Relaxed structures from a DFT study of H2O adsorbed on Si(100)-(2×1), with one NH2 and one H on each dimer, and every NH2 on the same side of the row

They can include metastable forms and reference structures, such as a clean host or a free molecule. Learned potentials proposed many of the starting structures, and made any amorphous part.

A slab (H30N4OSi56), relaxed in r2SCAN+rVV10 with the first 32 atoms held:
91
Lattice="10.8715 0 0 0 10.8715 0 0 0 28" pbc="T T F"
H 0.806 0.806 5.006
H 6.239 0.804 5
H 1.912 1.912 5.006
H 7.35 1.914 5
H 3.524 3.524 5.006
H 8.957 3.522 5
H 4.63 4.63 5.006
H 10.068 4.632 5
H 0.804 6.239 5
H 6.242 6.242 5.006
H 7.348 7.348 5.006
H 1.914 7.35 5
H 3.522 8.957 5
H 8.959 8.959 5.006
H 4.632 10.068 5
H 10.066 10.066 5.006
Si 0 0 5.928
Si 5.436 0 5.928
Si 2.718 2.718 5.928
Si 8.154 2.718 5.928
Si 0 5.436 5.928
Si 5.436 5.436 5.928
Si 2.718 8.154 5.928
Si 8.154 8.154 5.928
Si 4.077 1.359 7.287
Si 9.513 1.359 7.287
Si 1.359 4.077 7.287
Si 6.795 4.077 7.287
Si 4.077 6.795 7.287
Si 9.513 6.795 7.287
Si 1.359 9.513 7.287
Si 6.795 9.513 7.287
Si 8.132 0.025 8.645
Si 5.461 2.698 8.644
Si 10.847 2.741 8.645
Si 8.175 5.41 8.643
Si 2.695 5.459 8.644
Si 0.024 8.133 8.643
Si 5.414 8.176 8.642
Si 2.736 10.851 8.643
Si 1.353 1.357 9.923
Si 4.078 4.079 9.921
Si 6.792 6.79 9.917
Si 9.519 9.518 9.921
Si 6.806 1.372 10.084
Si 9.505 4.071 10.085
Si 1.355 6.792 10.081
Si 4.077 9.515 10.075
Si 2.719 2.714 11.23
Si 5.439 5.432 11.246
Si 8.167 8.14 11.223
Si 10.863 0.01 11.255
Si 5.444 0.006 11.463
Si 8.163 2.715 11.509
Si 0.001 5.419 11.476
Si 2.725 8.149 11.47
Si 4.019 1.434 12.715
Si 1.434 3.993 12.719
Si 6.721 4.153 12.746
Si 4.157 6.732 12.728
Si 9.444 6.854 12.72
Si 6.877 9.44 12.689
Si 1.297 9.58 12.712
Si 9.599 1.296 12.778
Si 2.233 0.499 13.921
Si 4.897 3.248 13.934
Si 7.638 5.961 13.948
Si 10.375 8.651 13.917
Si 8.652 10.345 13.945
Si 0.541 2.215 14.004
Si 3.196 4.966 13.957
Si 5.95 7.686 13.954
H 2.615 0.116 15.323
H 5.244 2.87 15.345
H 10.739 8.288 15.326
H 8.003 5.613 15.357
H 7.908 1.746 15.602
O 8.17 2.693 15.599
N 2.814 5.454 15.586
N 5.654 8.248 15.589
N 8.084 10.725 15.571
N 0.251 2.632 15.664
H 7.351 3.187 15.69
H 2.474 6.401 15.691
H 4.963 8.985 15.669
H 10.164 2.881 15.896
H 7.373 10.072 15.894
H 2.193 4.829 16.088
H 5.427 7.528 16.266
H 8.812 10.766 16.276
H 0.637 2.02 16.367

A slab (H30N4OSi56), relaxed in r2SCAN+rVV10 with the first 32 atoms held:
91
Lattice="10.8715 0 0 0 10.8715 0 0 0 28" pbc="T T F"
H 0.806 0.806 5.006
H 6.239 0.804 5
H 1.912 1.912 5.006
H 7.35 1.914 5
H 3.524 3.524 5.006
H 8.957 3.522 5
H 4.63 4.63 5.006
H 10.068 4.632 5
H 0.804 6.239 5
H 6.242 6.242 5.006
H 7.348 7.348 5.006
H 1.914 7.35 5
H 3.522 8.957 5
H 8.959 8.959 5.006
H 4.632 10.068 5
H 10.066 10.066 5.006
Si 0 0 5.928
Si 5.436 0 5.928
Si 2.718 2.718 5.928
Si 8.154 2.718 5.928
Si 0 5.436 5.928
Si 5.436 5.436 5.928
Si 2.718 8.154 5.928
Si 8.154 8.154 5.928
Si 4.077 1.359 7.287
Si 9.513 1.359 7.287
Si 1.359 4.077 7.287
Si 6.795 4.077 7.287
Si 4.077 6.795 7.287
Si 9.513 6.795 7.287
Si 1.359 9.513 7.287
Si 6.795 9.513 7.287
Si 8.131 0.025 8.644
Si 5.46 2.7 8.644
Si 10.847 2.741 8.642
Si 8.17 5.414 8.644
Si 2.697 5.46 8.645
Si 0.026 8.133 8.643
Si 5.412 8.176 8.645
Si 2.741 10.844 8.641
Si 1.356 1.352 9.911
Si 4.084 4.086 9.924
Si 6.789 6.793 9.926
Si 9.516 9.514 9.918
Si 6.794 1.362 10.082
Si 9.506 4.077 10.078
Si 1.365 6.8 10.083
Si 4.074 9.508 10.084
Si 0.001 0.001 11.241
Si 2.729 2.703 11.215
Si 8.162 8.148 11.229
Si 5.43 5.446 11.264
Si 8.156 2.715 11.486
Si 0 5.436 11.464
Si 2.729 8.146 11.498
Si 5.443 10.862 11.474
Si 9.599 1.295 12.737
Si 4.009 1.423 12.716
Si 1.441 3.999 12.68
Si 6.727 4.152 12.737
Si 9.445 6.862 12.72
Si 6.889 9.442 12.71
Si 1.286 9.584 12.728
Si 4.171 6.743 12.784
Si 2.211 0.511 13.935
Si 4.919 3.223 13.929
Si 3.203 4.927 13.94
Si 10.357 8.661 13.936
Si 0.529 2.243 13.957
Si 7.657 5.944 13.952
Si 5.991 7.69 14.009
Si 8.663 10.386 13.967
H 2.589 0.144 15.338
H 5.275 2.837 15.334
H 8.07 5.557 15.338
H 10.737 8.279 15.335
N 0.259 2.785 15.6
N 2.755 5.298 15.608
N 5.795 8.233 15.641
N 8.323 10.861 15.607
H 7.868 0.885 15.727
H 10.496 3.57 15.696
H 2.322 6.205 15.74
H 5.212 9.043 15.802
H 2.143 4.594 16.015
H 7.839 10.166 16.164
H 10.847 2.066 16.255
H 5.611 7.503 16.325
H 4.364 5.408 16.505
O 5.259 5.617 16.859
H 5.702 4.773 16.968

A slab (H30N4OSi56), relaxed in r2SCAN+rVV10 with the first 32 atoms held:
91
Lattice="10.8715 0 0 0 10.8715 0 0 0 28" pbc="T T F"
H 0.806 0.806 5.006
H 6.239 0.804 5
H 1.912 1.912 5.006
H 7.35 1.914 5
H 3.524 3.524 5.006
H 8.957 3.522 5
H 4.63 4.63 5.006
H 10.068 4.632 5
H 0.804 6.239 5
H 6.242 6.242 5.006
H 7.348 7.348 5.006
H 1.914 7.35 5
H 3.522 8.957 5
H 8.959 8.959 5.006
H 4.632 10.068 5
H 10.066 10.066 5.006
Si 0 0 5.928
Si 5.436 0 5.928
Si 2.718 2.718 5.928
Si 8.154 2.718 5.928
Si 0 5.436 5.928
Si 5.436 5.436 5.928
Si 2.718 8.154 5.928
Si 8.154 8.154 5.928
Si 4.077 1.359 7.287
Si 9.513 1.359 7.287
Si 1.359 4.077 7.287
Si 6.795 4.077 7.287
Si 4.077 6.795 7.287
Si 9.513 6.795 7.287
Si 1.359 9.513 7.287
Si 6.795 9.513 7.287
Si 8.132 0.024 8.644
Si 5.46 2.699 8.644
Si 10.848 2.741 8.643
Si 8.171 5.414 8.644
Si 2.697 5.46 8.644
Si 0.026 8.133 8.643
Si 5.413 8.176 8.645
Si 2.741 10.844 8.642
Si 1.357 1.352 9.912
Si 4.084 4.085 9.923
Si 6.79 6.794 9.925
Si 9.516 9.514 9.918
Si 6.795 1.361 10.082
Si 9.507 4.076 10.078
Si 1.365 6.8 10.083
Si 4.075 9.508 10.085
Si 0.001 0 11.242
Si 2.729 2.703 11.218
Si 8.162 8.149 11.23
Si 5.43 5.446 11.261
Si 8.158 2.713 11.485
Si 0.002 5.435 11.465
Si 2.729 8.146 11.497
Si 5.444 10.862 11.475
Si 9.6 1.295 12.738
Si 4.009 1.421 12.717
Si 1.443 3.999 12.684
Si 6.728 4.15 12.731
Si 9.448 6.863 12.72
Si 6.89 9.443 12.714
Si 1.286 9.583 12.728
Si 4.171 6.743 12.779
Si 2.211 0.509 13.937
Si 4.921 3.224 13.926
Si 3.207 4.93 13.942
Si 7.658 5.943 13.943
Si 10.359 8.66 13.938
Si 0.529 2.242 13.96
Si 5.991 7.687 14.006
Si 8.665 10.385 13.97
H 2.589 0.141 15.339
H 5.282 2.845 15.334
H 8.062 5.555 15.333
H 10.74 8.278 15.335
N 0.26 2.783 15.602
N 2.777 5.307 15.61
N 5.8 8.2 15.646
N 8.332 10.86 15.611
H 7.876 0.883 15.736
H 10.51 3.576 15.703
H 2.353 6.217 15.748
H 5.21 9 15.831
H 2.171 4.607 16.033
H 7.86 10.164 16.176
H 10.846 2.067 16.259
H 5.629 7.451 16.316
H 4.393 5.399 16.543
H 5.785 4.792 16.832
O 5.268 5.593 16.949

A slab (H28N4Si56), relaxed in r2SCAN+rVV10 with the first 32 atoms held:
88
Lattice="10.8715 0 0 0 10.8715 0 0 0 28" pbc="T T F"
H 0.806 0.806 5.006
H 6.239 0.804 5
H 1.912 1.912 5.006
H 7.35 1.914 5
H 3.524 3.524 5.006
H 8.957 3.522 5
H 4.63 4.63 5.006
H 10.068 4.632 5
H 0.804 6.239 5
H 6.242 6.242 5.006
H 7.348 7.348 5.006
H 1.914 7.35 5
H 3.522 8.957 5
H 8.959 8.959 5.006
H 4.632 10.068 5
H 10.066 10.066 5.006
Si 0 0 5.928
Si 5.436 0 5.928
Si 2.718 2.718 5.928
Si 8.154 2.718 5.928
Si 0 5.436 5.928
Si 5.436 5.436 5.928
Si 2.718 8.154 5.928
Si 8.154 8.154 5.928
Si 4.077 1.359 7.287
Si 9.513 1.359 7.287
Si 1.359 4.077 7.287
Si 6.795 4.077 7.287
Si 4.077 6.795 7.287
Si 9.513 6.795 7.287
Si 1.359 9.513 7.287
Si 6.795 9.513 7.287
Si 8.132 0.024 8.645
Si 5.46 2.696 8.643
Si 10.848 2.741 8.645
Si 8.177 5.41 8.641
Si 2.696 5.459 8.644
Si 0.024 8.133 8.644
Si 5.413 8.177 8.643
Si 2.736 10.851 8.644
Si 1.354 1.358 9.925
Si 4.079 4.077 9.919
Si 6.794 6.79 9.915
Si 9.517 9.517 9.921
Si 6.8 1.364 10.084
Si 9.51 4.075 10.083
Si 1.358 6.795 10.081
Si 4.074 9.514 10.078
Si 2.724 2.713 11.235
Si 5.44 5.433 11.239
Si 8.166 8.139 11.225
Si 10.868 0.004 11.254
Si 5.439 0 11.472
Si 8.161 2.715 11.494
Si 0.004 5.427 11.477
Si 2.724 8.149 11.478
Si 4.017 1.434 12.726
Si 1.45 4.011 12.719
Si 6.722 4.149 12.733
Si 4.165 6.731 12.727
Si 9.448 6.863 12.725
Si 6.88 9.435 12.693
Si 1.289 9.576 12.725
Si 9.595 1.296 12.761
Si 2.223 0.499 13.93
Si 4.925 3.23 13.949
Si 7.645 5.949 13.939
Si 10.355 8.67 13.931
Si 0.544 2.23 13.973
Si 3.233 4.956 13.965
Si 5.957 7.678 13.96
Si 8.623 10.381 13.958
H 2.593 0.129 15.336
H 5.295 2.855 15.348
H 8.022 5.577 15.342
H 10.734 8.289 15.332
N 8.003 10.835 15.511
N 0.315 2.72 15.635
N 2.9 5.459 15.602
N 5.659 8.221 15.596
H 2.417 6.343 15.699
H 5.086 9.053 15.676
H 10.513 3.451 15.822
H 7.486 10.125 16.017
H 8.573 0.509 16.14
H 2.435 4.769 16.18
H 5.301 7.52 16.233
H 0.237 1.996 16.336
